Relaxed point defects in PtCO3 (P21/m)

Each is one defect in a periodic cell, named by the atoms that it adds and removes. Nearby atoms may have rearranged, and its site needn't be the most stable one. Unless it was free, the lattice is the bulk crystal's, which may come from another functional.

One C vacancy (C15O48Pt16, charge -2), loosely relaxed in r2SCAN+rVV10:
79
Lattice="8.595 -6.2364 -0.1524 -8.595 -6.2364 0.1524 1.3951 -6.2364 -8.918" pbc="T T T"
Pt 5.743 -12.536 -8.95
Pt 1.427 -15.591 -8.917
Pt 1.399 -12.468 -8.916
Pt -2.843 -15.536 -8.799
O 6.337 -14.166 -7.894
O 2.139 -14.019 -7.826
O -2.254 -13.903 -7.75
O -4.435 -11.651 -7.794
O 2.143 -7.81 -7.824
O 8.686 -12.056 -7.616
O -4.286 -10.223 -7.625
O 0.087 -16.012 -7.466
O 0.061 -12.052 -7.452
O 4.418 -12.061 -7.505
O 0.064 -9.771 -7.451
O 4.42 -9.77 -7.509
C 8.681 -10.915 -7.062
C 4.447 -10.915 -6.958
C 0.057 -10.912 -6.896
C 2.036 -14.022 -6.483
C 2.038 -7.809 -6.482
C -2.35 -13.875 -6.411
C -2.333 -7.938 -6.401
O 6.396 -8.766 -5.981
O 2.01 -15.16 -5.939
O 2.035 -12.878 -5.927
O -2.514 -12.732 -5.911
O -2.471 -9.073 -5.873
O 2.04 -8.952 -5.924
O 2.01 -6.67 -5.938
O -2.193 -6.799 -5.84
O -0.015 -10.913 -5.554
O 4.431 -10.913 -5.627
O -0.01 -4.679 -5.569
O -4.512 -10.891 -5.212
Pt 0.704 -12.475 -4.462
Pt 0.706 -9.355 -4.46
Pt 5.079 -9.308 -4.549
Pt 0.711 -6.234 -4.465
Pt 4.89 -6.135 -4.471
Pt -3.503 -6.276 -4.397
Pt -7.888 -9.359 -4.317
Pt -3.692 -9.43 -4.301
O 1.418 -14.044 -3.368
O 1.42 -7.788 -3.364
O 5.756 -7.78 -3.418
O -2.815 -7.794 -3.252
O 3.727 -12.063 -3.162
O 3.7 -9.774 -3.174
O -0.616 -12.056 -2.992
O -0.615 -9.774 -2.991
O -0.609 -5.816 -2.995
O -0.617 -3.537 -3
O 3.624 -5.813 -2.929
O -4.968 -9.76 -2.767
C 3.671 -10.916 -2.621
C -0.615 -10.915 -2.436
C -0.623 -4.676 -2.44
C 3.659 -4.671 -2.388
C 5.659 -7.818 -2.091
C 1.34 -7.787 -2.023
C -7.257 -7.81 -1.875
C -2.91 -7.762 -1.925
O 1.343 -8.928 -1.472
O 5.612 -8.947 -1.531
O 5.674 -6.679 -1.505
O 1.331 -6.648 -1.462
O 1.332 -2.713 -1.465
O -2.937 -6.636 -1.354
O 3.465 -10.917 -1.315
O -2.911 -8.906 -1.347
O -7.257 -6.669 -1.326
O -0.682 -10.916 -1.095
O -0.717 -4.676 -1.101
O 3.694 -4.677 -1.042
Pt -4.387 -6.141 0.032
Pt 0.003 -3.121 0.001
Pt -4.37 -3.25 0.054
Pt -8.567 -6.245 0.152

One C vacancy (C15O48Pt16, charge -1, atomic moments summing to 0.9 μB), loosely relaxed in r2SCAN+rVV10:
79
Lattice="8.595 -6.2364 -0.1524 -8.595 -6.2364 0.1524 1.3951 -6.2364 -8.918" pbc="T T T"
Pt 5.737 -12.529 -8.955
Pt 1.421 -15.587 -8.916
Pt -2.837 -15.548 -8.8
O 6.333 -14.158 -7.895
O 2.13 -14.019 -7.829
O -2.238 -13.917 -7.75
O -4.374 -11.675 -7.76
O 2.132 -7.808 -7.828
O 8.693 -12.055 -7.612
O -4.275 -10.283 -7.623
O 0.095 -16.011 -7.461
O 0.072 -12.051 -7.452
O 4.419 -12.065 -7.503
O 4.423 -9.773 -7.51
O 0.07 -9.769 -7.45
C 8.69 -10.914 -7.059
C 4.449 -10.917 -6.958
C 0.068 -10.911 -6.896
C 2.023 -14.02 -6.484
C 2.026 -7.808 -6.484
C -2.344 -13.884 -6.409
C -2.338 -7.929 -6.401
O 6.389 -8.772 -5.975
O 2.002 -15.158 -5.94
O 2.019 -12.876 -5.933
O -2.505 -12.735 -5.919
O -2.491 -9.066 -5.88
O 2.024 -8.951 -5.931
O 2.004 -6.669 -5.941
O -2.187 -6.794 -5.838
O -0.007 -10.912 -5.554
O 4.432 -10.915 -5.626
O -0.001 -4.679 -5.565
O -4.486 -10.867 -5.23
Pt 0.702 -15.589 -4.471
Pt 0.698 -12.476 -4.464
Pt 0.703 -9.353 -4.463
Pt 5.067 -9.313 -4.545
Pt 0.709 -6.236 -4.467
Pt -3.502 -6.275 -4.393
Pt -3.708 -12.368 -4.338
Pt -3.697 -9.41 -4.302
O 1.404 -14.039 -3.368
O 1.408 -7.789 -3.365
O 5.719 -7.774 -3.418
O -2.819 -7.796 -3.251
O 3.731 -12.066 -3.155
O 3.69 -9.778 -3.166
O -0.607 -12.055 -2.987
O -0.603 -9.773 -2.987
O -0.598 -5.814 -2.992
O -0.612 -3.534 -2.997
O 3.624 -5.8 -2.948
O -4.963 -9.748 -2.768
C 3.68 -10.919 -2.616
C -0.605 -10.914 -2.434
C -0.614 -4.673 -2.44
C 3.661 -4.663 -2.394
C 5.629 -7.806 -2.093
C 1.33 -7.788 -2.024
C -7.269 -7.806 -1.874
C -2.907 -7.773 -1.925
O 1.338 -8.928 -1.471
O 5.579 -8.938 -1.527
O 5.66 -6.668 -1.51
O 1.321 -6.647 -1.467
O 1.318 -2.709 -1.469
O -2.927 -6.642 -1.355
O 3.499 -10.924 -1.301
O -2.906 -8.914 -1.348
O -7.264 -6.665 -1.324
O -0.675 -10.915 -1.092
O -0.709 -4.674 -1.099
O 3.687 -4.677 -1.05
Pt -4.353 -6.156 0.022
Pt -0.002 -6.238 -0.004
Pt -0.001 -3.117 -0.001
Pt -4.354 -3.252 0.072
Pt -8.573 -6.245 0.153

One Pt vacancy (C16O48Pt15, charge -2), loosely relaxed in r2SCAN+rVV10:
79
Lattice="8.595 -6.2364 -0.1524 -8.595 -6.2364 0.1524 1.3951 -6.2364 -8.918" pbc="T T T"
Pt 1.392 -12.474 -8.917
Pt 1.485 -9.313 -8.913
O 6.381 -14.04 -7.903
O 2.034 -14.056 -7.815
O 2.124 -7.768 -7.82
O -2.208 -14.034 -7.748
O 8.416 -12.044 -7.641
O 0.004 -16.01 -7.459
O 4.368 -12.056 -7.533
O 0.051 -12.022 -7.474
O 4.388 -9.779 -7.524
O 0.101 -9.745 -7.471
O -4.212 -12.049 -7.371
O -4.223 -9.771 -7.376
C 8.574 -10.971 -7.098
C 4.37 -10.918 -6.974
C 0.074 -10.878 -6.91
C -4.226 -10.913 -6.82
C 1.998 -14.034 -6.479
C 2.024 -7.789 -6.54
C -2.285 -14.036 -6.408
C -2.284 -7.803 -6.412
O 6.303 -8.937 -6.001
O 2.047 -15.167 -5.905
O -2.284 -12.897 -5.851
O 1.988 -12.891 -5.927
O -2.273 -8.942 -5.852
O 2.022 -8.92 -5.91
O -2.307 -6.667 -5.855
O 2.034 -6.638 -5.943
O -0.023 -10.889 -5.574
O 4.283 -10.919 -5.631
O 0.057 -4.691 -5.552
O -4.3 -10.91 -5.476
Pt 0.698 -15.59 -4.463
Pt 0.705 -9.357 -4.457
Pt 4.982 -9.357 -4.537
Pt 0.72 -6.247 -4.482
Pt 4.995 -6.236 -4.536
Pt 0.665 -12.458 -4.445
Pt -3.587 -9.36 -4.383
Pt -3.597 -6.233 -4.383
O 1.333 -14.013 -3.373
O 5.692 -7.803 -3.445
O -2.89 -7.794 -3.291
O 1.416 -7.818 -3.349
O 3.7 -12.046 -3.066
O 3.664 -9.77 -3.069
O 3.676 -5.816 -3.07
O -0.643 -12.067 -2.978
O -0.63 -9.786 -3.013
O -0.596 -5.817 -2.996
O -0.655 -3.54 -3.02
O -4.911 -9.775 -2.921
C 3.676 -10.909 -2.51
C 3.677 -4.676 -2.514
C -0.633 -10.916 -2.38
C -0.606 -4.673 -2.446
C 5.618 -7.8 -2.1
C 1.318 -7.827 -2.014
C -2.977 -7.795 -1.949
C -7.183 -7.733 -1.826
O 1.292 -8.961 -1.453
O 5.615 -8.942 -1.545
O 1.34 -6.683 -1.451
O 5.604 -6.663 -1.549
O 1.388 -2.695 -1.466
O -2.995 -8.934 -1.398
O -2.975 -6.657 -1.389
O -7.026 -6.66 -1.284
O 3.6 -4.679 -1.174
O -0.733 -10.941 -1.1
O -0.643 -4.656 -1.109
O -4.989 -4.672 -1.019
Pt 4.296 -9.356 -0.078
Pt 4.302 -6.238 -0.077
Pt 4.3 -3.123 -0.076
Pt -0.082 -9.408 -0.011
Pt -4.302 -6.236 0.075

One Pt vacancy (C16O48Pt15, charge -1, atomic moments summing to 1 μB), loosely relaxed in r2SCAN+rVV10:
79
Lattice="8.595 -6.2364 -0.1524 -8.595 -6.2364 0.1524 1.3951 -6.2364 -8.918" pbc="T T T"
Pt 1.48 -9.39 -8.916
O 6.379 -14.039 -7.899
O 2.104 -14.011 -7.802
O 2.147 -7.867 -7.85
O -2.211 -14.033 -7.744
O 8.425 -12.001 -7.679
O 4.361 -12.054 -7.537
O 0.105 -9.785 -7.465
O 4.386 -9.776 -7.527
O 0.015 -15.961 -7.448
O -4.214 -12.057 -7.375
O 0.071 -12.059 -7.446
O -4.23 -9.776 -7.383
C 8.58 -10.94 -7.117
C 4.373 -10.915 -6.975
C 0.076 -10.911 -6.89
C -4.228 -10.919 -6.826
C 2.018 -7.846 -6.565
C 2.014 -14.009 -6.458
C -2.281 -14.035 -6.404
C -2.284 -7.801 -6.409
O 6.312 -8.937 -5.996
O 1.992 -6.682 -6.006
O 2.039 -15.148 -5.905
O 1.981 -12.871 -5.902
O 2.021 -8.962 -5.916
O -2.3 -6.664 -5.852
O -2.274 -12.895 -5.846
O -2.269 -8.942 -5.848
O -0.032 -10.901 -5.555
O 4.293 -10.916 -5.634
O 0.065 -4.683 -5.57
O -4.307 -10.915 -5.482
Pt 0.694 -9.353 -4.462
Pt 4.989 -9.353 -4.535
Pt 0.715 -6.267 -4.523
Pt 4.992 -6.238 -4.537
Pt 0.678 -12.441 -4.405
Pt -3.594 -9.362 -4.385
Pt -3.599 -6.236 -4.384
Pt -7.894 -9.353 -4.308
O 1.324 -14.019 -3.356
O 1.423 -7.812 -3.365
O 5.699 -7.797 -3.44
O -2.899 -7.796 -3.29
O 3.691 -12.048 -3.072
O 3.659 -9.769 -3.076
O 3.667 -5.818 -3.077
O -0.628 -9.747 -3.004
O -0.587 -5.835 -3.021
O -0.644 -3.558 -3.017
O -0.598 -12.026 -2.913
O -4.921 -9.775 -2.927
C 3.675 -10.91 -2.516
C -0.62 -4.697 -2.464
C 3.673 -4.677 -2.52
C -0.624 -10.862 -2.353
C 5.62 -7.792 -2.095
C 1.316 -7.801 -2.03
C -2.979 -7.796 -1.949
C -7.19 -7.766 -1.808
O 1.288 -8.927 -1.454
O 5.622 -8.935 -1.539
O 1.321 -6.653 -1.475
O 5.607 -6.655 -1.546
O 1.374 -2.744 -1.475
O -2.992 -8.935 -1.397
O -2.967 -6.658 -1.386
O -7.035 -6.706 -1.245
O 3.602 -4.68 -1.18
O -0.752 -10.842 -1.069
O -0.711 -4.695 -1.12
O -4.988 -4.673 -1.025
Pt 4.3 -6.236 -0.077
Pt 4.3 -3.125 -0.079
Pt -0.083 -9.321 0.002
Pt -0.009 -6.237 -0.005
Pt -4.297 -6.232 0.073
Pt -4.297 -3.123 0.074

One interstitial O atom (C16O49Pt16, charge -2), loosely relaxed in r2SCAN+rVV10:
81
Lattice="8.595 -6.2364 -0.1524 -8.595 -6.2364 0.1524 1.3951 -6.2364 -8.918" pbc="T T T"
Pt 5.645 -15.556 -8.983
Pt 5.636 -12.517 -8.987
O 6.351 -14.031 -7.853
O 2.146 -7.796 -7.852
O -2.276 -14.032 -7.832
O 2.133 -14.034 -7.821
O 4.233 -12.112 -7.56
O 8.718 -12.041 -7.64
O 4.315 -9.834 -7.559
O 0.094 -15.999 -7.469
O 0.095 -12.065 -7.466
O 0.12 -9.785 -7.487
O -4.279 -11.992 -7.405
O -4.36 -9.714 -7.407
C 8.694 -10.91 -7.076
C 4.27 -10.98 -6.992
C 0.098 -10.917 -6.923
C -4.323 -10.846 -6.839
C -2.303 -14.034 -6.481
C 2.036 -14.034 -6.487
C 2.045 -7.796 -6.516
C -2.334 -7.795 -6.377
O 6.303 -8.942 -6.096
O 2.032 -8.936 -5.957
O 2.028 -6.656 -5.959
O 2.026 -15.172 -5.934
O -2.293 -12.889 -5.944
O 2.024 -12.894 -5.935
O -2.331 -8.937 -5.821
O -2.336 -6.651 -5.824
O 4.186 -10.959 -5.666
O 0.004 -10.901 -5.582
O 0.004 -4.691 -5.583
O -4.409 -10.867 -5.514
Pt 4.962 -9.292 -4.613
Pt 4.969 -6.292 -4.611
Pt 0.712 -12.451 -4.482
Pt 4.921 -12.461 -4.536
Pt 0.71 -9.333 -4.484
Pt 0.709 -6.258 -4.484
Pt -3.672 -9.366 -4.384
Pt -7.891 -9.372 -4.333
O 5.677 -7.794 -3.681
O 1.389 -14.032 -3.4
O 1.447 -7.796 -3.381
O -2.969 -7.795 -3.288
O 3.614 -11.983 -3.086
O -0.583 -11.933 -3.053
O 3.733 -9.696 -3.056
O 3.737 -5.894 -3.054
O -0.587 -3.659 -3.056
O -0.621 -9.664 -3.001
O -0.618 -5.928 -2.999
O -4.983 -9.844 -2.935
C -0.593 -10.824 -2.469
C 3.669 -10.836 -2.527
C -0.591 -4.766 -2.469
C 3.67 -4.753 -2.526
C -3.034 -7.795 -1.954
C 1.363 -7.797 -2.039
C -7.253 -7.796 -1.901
O 7.489 -7.796 -1.872
O 1.356 -8.936 -1.482
C 6.312 -7.797 -1.491
O 1.355 -6.659 -1.482
O 1.378 -2.702 -1.505
O -3.025 -8.938 -1.4
O -7.219 -6.654 -1.353
O -3.029 -6.652 -1.401
O 5.754 -8.968 -1.259
O 5.75 -6.626 -1.261
O 3.561 -4.732 -1.185
O -0.652 -10.865 -1.128
O -0.647 -4.728 -1.127
O -5.034 -4.622 -1.033
Pt 4.236 -3.154 -0.108
Pt 0.027 -9.336 -0.013
Pt 0.037 -6.251 -0.007
Pt -4.356 -6.197 0.048
Pt 0.082 -3.165 -0.019
Pt -8.515 -6.196 0.131

One interstitial O atom (C16O49Pt16, charge -1, atomic moments summing to 0.9 μB), loosely relaxed in r2SCAN+rVV10:
81
Lattice="8.595 -6.2364 -0.1524 -8.595 -6.2364 0.1524 1.3951 -6.2364 -8.918" pbc="T T T"
Pt 5.636 -15.564 -8.963
Pt 5.63 -12.505 -8.963
Pt 5.646 -9.384 -8.992
O 2.129 -7.795 -7.883
O -2.262 -14.034 -7.78
O 2.141 -14.031 -7.844
O 6.324 -14.033 -7.842
O 8.721 -12.044 -7.663
O 0.102 -16.001 -7.489
O 0.103 -12.06 -7.488
O 4.235 -12.101 -7.528
O 0.122 -9.78 -7.512
O 4.33 -9.824 -7.522
O -4.264 -12.005 -7.371
O -4.359 -9.728 -7.378
C 8.702 -10.913 -7.098
C 4.287 -10.972 -6.969
C 0.106 -10.91 -6.946
C -4.305 -10.857 -6.818
C 2.046 -14.032 -6.509
C 2.046 -7.796 -6.546
C -2.313 -14.034 -6.444
C -2.33 -7.797 -6.364
O 2.04 -15.17 -5.954
O 2.036 -12.892 -5.956
O 2.045 -8.935 -5.983
O 6.288 -8.938 -6.043
O 2.042 -6.656 -5.985
O -2.31 -12.893 -5.893
O -2.317 -8.939 -5.807
O -2.321 -6.654 -5.808
O 4.232 -10.96 -5.628
O 0.016 -10.893 -5.604
O 0.016 -4.695 -5.605
O -4.361 -10.87 -5.478
Pt 4.95 -9.326 -4.577
Pt 4.953 -6.262 -4.577
Pt 0.715 -15.608 -4.512
Pt 4.951 -12.474 -4.506
Pt 0.722 -12.448 -4.511
Pt 0.719 -9.323 -4.512
Pt 0.721 -6.262 -4.508
Pt -3.644 -9.354 -4.356
O 5.389 -7.795 -3.599
O 1.392 -14.03 -3.427
O 1.462 -7.795 -3.402
O -2.936 -7.798 -3.256
O 3.635 -12.036 -3.051
O -0.583 -11.918 -3.091
O -0.587 -3.671 -3.095
O 3.708 -9.753 -3.047
O -0.608 -9.651 -3.024
O -0.606 -5.938 -3.023
O 3.713 -5.842 -3.044
O -4.962 -9.795 -2.902
C 3.665 -10.89 -2.499
C -0.583 -10.812 -2.497
C -0.583 -4.775 -2.498
C 3.665 -4.704 -2.498
C 1.368 -7.795 -2.059
O 7.414 -7.795 -1.999
C -7.262 -7.795 -1.93
C -3.013 -7.798 -1.919
O 1.36 -8.934 -1.502
C 6.279 -7.796 -1.495
O 1.357 -6.657 -1.503
O 1.359 -2.701 -1.535
O -3.011 -8.941 -1.368
O -7.237 -6.652 -1.383
O -3.013 -6.655 -1.369
O -0.64 -10.861 -1.156
O 5.733 -8.966 -1.246
O 5.732 -6.626 -1.244
O -0.64 -4.727 -1.157
O 3.559 -4.708 -1.161
O -5.033 -4.649 -1.009
Pt 0.071 -3.161 -0.05
Pt 0.069 -12.429 -0.049
Pt 0.035 -9.335 -0.032
Pt 0.032 -6.257 -0.034
Pt -4.345 -6.213 0.076

One interstitial C atom (C17O48Pt16, charge +2), loosely relaxed in r2SCAN+rVV10:
81
Lattice="8.595 -6.2364 -0.1524 -8.595 -6.2364 0.1524 1.3951 -6.2364 -8.918" pbc="T T T"
Pt 5.679 -12.291 -8.96
Pt 1.418 -6.462 -8.879
Pt 1.363 -15.792 -8.83
Pt 1.386 -12.656 -8.772
Pt 1.393 -9.548 -8.828
O 6.305 -13.918 -7.916
O -2.287 -13.689 -7.937
O 2.009 -14.246 -7.688
O 2.129 -7.988 -7.745
O -4.331 -11.892 -7.506
O 4.352 -11.747 -7.52
O 0.02 -16.371 -7.434
O -4.294 -9.621 -7.421
O 4.686 -9.481 -7.429
O 0.1 -6.168 -7.388
O 0.061 -12.169 -7.325
O 0.088 -9.886 -7.341
C 8.635 -11.258 -7.027
C -4.323 -10.777 -6.905
C 4.559 -10.645 -6.934
C 0.093 -11.018 -6.778
C -2.062 -13.537 -6.69
C 1.882 -14.235 -6.367
C 2.049 -7.967 -6.4
C -2.326 -7.717 -6.427
O -1.218 -14.539 -6.233
O -2.341 -12.594 -5.961
O -2.331 -8.866 -5.887
O -2.277 -6.581 -5.862
O 1.728 -15.391 -5.821
O 1.968 -13.113 -5.798
O 2.066 -9.095 -5.821
O 2.033 -6.818 -5.848
O -4.432 -10.813 -5.554
O 4.607 -10.662 -5.596
O -0.108 -5.015 -5.508
O 0.045 -11.011 -5.437
C 7.12 -8.916 -5.274
Pt 5.016 -12.321 -4.58
Pt 8.94 -9.588 -4.587
Pt -3.686 -9.271 -4.457
Pt 5.458 -9.185 -4.462
Pt 0.634 -12.625 -4.374
Pt -3.638 -12.294 -4.413
Pt 0.725 -6.441 -4.351
Pt 0.741 -9.464 -4.337
O -3.011 -7.698 -3.398
O 5.783 -7.526 -3.382
O 1.15 -14.281 -3.345
O 3.766 -9.556 -3.272
O 3.61 -11.83 -3.216
O 1.486 -7.922 -3.226
O -5.019 -9.675 -2.976
O 3.686 -5.716 -3.046
O -0.659 -12.177 -2.931
O -0.606 -9.895 -2.899
O -0.584 -6.07 -2.86
O -0.784 -3.804 -2.842
C 3.66 -10.673 -2.689
C 3.671 -4.55 -2.523
C -0.619 -11.043 -2.36
C -0.671 -4.951 -2.282
C -3.054 -7.668 -2.066
C 5.629 -7.584 -2.042
C 1.332 -7.927 -1.882
C -7.377 -8.041 -1.839
O -2.98 -8.807 -1.509
O 5.586 -8.744 -1.539
O -3.093 -6.518 -1.532
O 5.612 -6.46 -1.472
O 1.243 -2.951 -1.452
O 1.277 -9.073 -1.352
O 3.509 -10.664 -1.347
O -7.277 -6.903 -1.298
O 1.331 -6.795 -1.311
O 3.663 -4.511 -1.181
O -0.67 -11.092 -1.023
O -0.724 -4.905 -0.957
Pt 4.219 -9.19 -0.136
Pt -4.459 -5.999 -0.123
Pt -4.231 -9.153 -0.003

One interstitial C atom (C17O48Pt16, charge +1, atomic moments summing to 1 μB), loosely relaxed in r2SCAN+rVV10:
81
Lattice="8.595 -6.2364 -0.1524 -8.595 -6.2364 0.1524 1.3951 -6.2364 -8.918" pbc="T T T"
Pt 1.345 -15.804 -8.771
Pt 1.369 -12.601 -8.818
Pt 1.442 -9.503 -8.779
Pt 1.486 -6.478 -8.784
O -2.343 -13.712 -8.01
O 6.33 -13.94 -7.939
O 2.015 -14.18 -7.721
O 2.219 -8.001 -7.659
O 4.354 -11.815 -7.579
O -0.043 -16.48 -7.479
O -4.322 -11.888 -7.522
O 4.649 -9.548 -7.494
O -4.293 -9.618 -7.415
O 0.11 -6.267 -7.371
O 0.061 -12.211 -7.329
O 0.128 -9.933 -7.3
C 8.654 -11.341 -6.992
C 4.517 -10.706 -6.992
C -4.309 -10.779 -6.911
C 0.089 -11.073 -6.761
C -2.12 -13.644 -6.745
C -2.311 -7.723 -6.451
O -1.43 -14.731 -6.372
C 1.833 -14.102 -6.405
C 2.065 -8.008 -6.323
O -2.331 -12.683 -6.003
O -2.292 -8.87 -5.903
O -2.302 -6.584 -5.896
O 1.45 -15.167 -5.844
O 2.063 -12.985 -5.837
O 2.032 -9.151 -5.773
O 2.042 -6.874 -5.754
O 4.497 -10.717 -5.652
O -4.391 -10.83 -5.562
O -0.011 -5.038 -5.533
O -0.004 -11.098 -5.411
C 7.023 -9.019 -5.31
Pt 4.986 -12.341 -4.609
Pt -3.63 -12.361 -4.455
Pt -3.657 -9.267 -4.481
Pt 5.338 -9.249 -4.51
Pt 8.718 -9.113 -4.473
Pt 0.674 -6.444 -4.353
Pt 0.821 -12.608 -4.297
Pt 0.71 -9.557 -4.305
O -2.963 -7.692 -3.417
O 5.781 -7.592 -3.43
O 3.636 -9.56 -3.292
O 3.6 -11.836 -3.222
O 1.378 -7.968 -3.215
O -6.929 -7.898 -3.057
O 3.713 -5.766 -3.09
O -4.938 -9.723 -2.994
O -0.623 -9.994 -2.855
O -0.656 -5.789 -2.945
O -0.498 -12.275 -2.832
C 3.599 -10.67 -2.701
O -0.843 -3.509 -2.684
C 3.708 -4.604 -2.56
C -0.56 -11.126 -2.284
C -0.701 -4.717 -2.287
C -3.034 -7.657 -2.083
C 5.617 -7.627 -2.093
C 1.269 -7.932 -1.882
C -7.131 -7.914 -1.738
O 5.51 -8.782 -1.591
O -3.094 -6.504 -1.559
O -2.962 -8.793 -1.524
O 5.648 -6.505 -1.514
O 3.467 -10.663 -1.358
O 1.267 -6.768 -1.37
O 1.324 -2.838 -1.377
O 1.249 -9.051 -1.296
O 3.674 -4.566 -1.219
O -7.125 -6.792 -1.141
O -0.635 -11.145 -0.956
O -0.708 -4.799 -0.946
Pt 4.181 -9.184 -0.158
Pt -4.457 -5.986 -0.153
Pt -4.247 -9.183 -0.056
Pt 4.294 -6.109 -0.09

One interstitial Pt atom (C16O48Pt17, charge +2), loosely relaxed in r2SCAN+rVV10:
81
Lattice="8.595 -6.2364 -0.1524 -8.595 -6.2364 0.1524 1.3951 -6.2364 -8.918" pbc="T T T"
Pt 1.411 -15.586 -8.855
Pt 1.409 -12.479 -8.856
Pt 1.405 -9.358 -8.86
Pt 1.406 -6.23 -8.858
O 6.419 -14.033 -7.912
O -2.419 -14.036 -7.835
O 2.106 -14.032 -7.752
O 2.094 -7.795 -7.767
O 4.368 -12.095 -7.569
O 4.346 -9.813 -7.574
O 8.694 -12.039 -7.527
O 0.117 -15.993 -7.363
O 0.119 -12.068 -7.363
O -4.246 -12.017 -7.423
O 0.097 -9.787 -7.378
O -4.226 -9.734 -7.418
C 4.335 -10.956 -7.02
C 8.723 -10.903 -6.98
C -4.258 -10.873 -6.869
C 0.126 -10.921 -6.829
C -2.388 -14.036 -6.553
C 2.098 -14.032 -6.428
C -2.286 -7.797 -6.418
C 2.027 -7.796 -6.427
O 6.218 -8.953 -6.036
O 2.149 -15.178 -5.863
O -2.379 -12.881 -5.886
O 2.144 -12.884 -5.866
O -2.294 -8.939 -5.859
O 2.037 -8.937 -5.869
O -2.296 -6.654 -5.862
O 2.035 -6.655 -5.87
O 4.209 -10.949 -5.68
O -4.385 -10.882 -5.529
O 0.082 -10.919 -5.464
O 0.088 -4.668 -5.463
Pt -0.776 -14.038 -5.162
Pt 4.958 -12.477 -4.572
Pt 4.85 -9.364 -4.598
Pt 4.851 -6.231 -4.597
Pt 0.921 -12.404 -4.355
Pt -3.637 -9.356 -4.419
Pt 0.735 -9.346 -4.389
Pt 0.735 -6.244 -4.389
Pt -7.688 -9.402 -4.208
O 5.515 -7.798 -3.5
O -2.924 -7.798 -3.339
O 1.422 -7.796 -3.299
O 3.568 -12.012 -3.147
O 3.562 -9.731 -3.118
O -6.999 -7.792 -3.124
O 3.569 -5.867 -3.114
O -5.04 -9.824 -3.003
O -0.462 -12.027 -2.933
O -0.593 -9.75 -2.936
O -0.59 -5.839 -2.934
O -0.463 -3.562 -2.934
C 3.611 -10.876 -2.567
C 3.607 -4.72 -2.569
C -0.559 -10.881 -2.371
C -0.558 -4.708 -2.371
C 5.553 -7.797 -2.153
C -3.045 -7.8 -2.003
C 1.33 -7.797 -1.954
C -7.19 -7.793 -1.767
O 5.604 -8.939 -1.604
O 5.601 -6.655 -1.605
O -3.066 -8.946 -1.459
O -3.061 -6.654 -1.457
O 1.327 -8.939 -1.404
O 1.324 -6.654 -1.406
O 1.359 -2.699 -1.386
O -7.238 -6.651 -1.235
O 3.595 -4.721 -1.236
O -4.993 -4.635 -1.083
O -0.688 -10.902 -1.042
O -0.687 -4.688 -1.041
Pt 4.214 -3.155 -0.163
Pt 4.304 -9.333 -0.111
Pt 4.303 -6.258 -0.11
Pt -4.379 -6.205 -0.011

One interstitial Pt atom (C16O48Pt17, charge +1, atomic moments summing to 1 μB), loosely relaxed in r2SCAN+rVV10:
81
Lattice="8.595 -6.2364 -0.1524 -8.595 -6.2364 0.1524 1.3951 -6.2364 -8.918" pbc="T T T"
Pt 1.373 -12.457 -8.855
Pt 1.39 -9.359 -8.882
Pt 1.428 -6.254 -8.877
Pt 1.4 -15.582 -8.849
O 6.409 -14.027 -7.915
O -2.347 -14.035 -7.815
O 2.069 -14.014 -7.762
O 2.105 -7.818 -7.774
O 4.376 -12.085 -7.565
O 4.35 -9.803 -7.569
O 8.723 -12.037 -7.544
O 0.006 -9.699 -7.479
O 0.107 -15.993 -7.365
O -4.228 -12.032 -7.408
O 0.072 -11.984 -7.393
O -4.228 -9.749 -7.414
C 4.339 -10.946 -7.016
C 8.737 -10.906 -6.984
C -4.248 -10.886 -6.86
C -0.009 -10.817 -6.874
C -2.315 -14.042 -6.517
C 2.112 -14.002 -6.428
C -2.292 -7.784 -6.422
C 1.998 -7.823 -6.439
O 6.228 -8.962 -6.021
O 2.193 -15.157 -5.867
O -2.351 -12.878 -5.862
O 2.186 -12.863 -5.881
O 1.937 -8.966 -5.89
O -2.314 -8.924 -5.868
O 2.04 -6.687 -5.869
O -2.289 -6.642 -5.864
O 4.215 -10.94 -5.676
O -0.196 -10.797 -5.56
O -4.369 -10.89 -5.52
O 0.115 -4.67 -5.476
Pt -0.7 -14.009 -5.171
Pt 4.962 -12.472 -4.569
Pt 4.856 -9.366 -4.588
Pt 4.868 -6.234 -4.585
Pt 0.926 -12.342 -4.36
Pt -3.623 -9.359 -4.412
Pt 0.606 -9.339 -4.422
Pt 0.736 -6.255 -4.396
Pt -7.626 -9.412 -4.2
O 5.536 -7.802 -3.492
O -2.918 -7.794 -3.332
O 1.393 -7.826 -3.301
O 3.586 -12.015 -3.136
O 3.566 -9.736 -3.106
O -6.857 -7.912 -3.075
O 3.582 -5.877 -3.097
O -4.986 -9.837 -2.983
O -0.596 -5.834 -2.952
O -0.502 -12.003 -2.934
O -0.667 -9.733 -2.913
O -0.43 -3.561 -2.948
C 3.614 -10.881 -2.557
C 3.631 -4.73 -2.552
C -0.597 -10.878 -2.364
C -0.555 -4.701 -2.388
C 5.562 -7.8 -2.146
C -3.03 -7.794 -1.995
C 1.306 -7.818 -1.957
C -7.123 -7.892 -1.766
O 5.602 -8.942 -1.596
O 5.608 -6.659 -1.595
O -3.046 -6.648 -1.45
O 1.319 -8.958 -1.402
O -3.045 -8.937 -1.444
O 1.291 -6.677 -1.404
O 1.41 -2.784 -1.34
O -7.228 -6.733 -1.249
O 3.604 -4.718 -1.219
O -0.716 -4.679 -1.064
O -4.999 -4.648 -1.069
O -0.676 -10.907 -1.024
Pt 4.305 -9.347 -0.104
Pt 4.309 -6.249 -0.105
Pt 4.244 -3.151 -0.14
Pt -4.357 -6.215 0.007
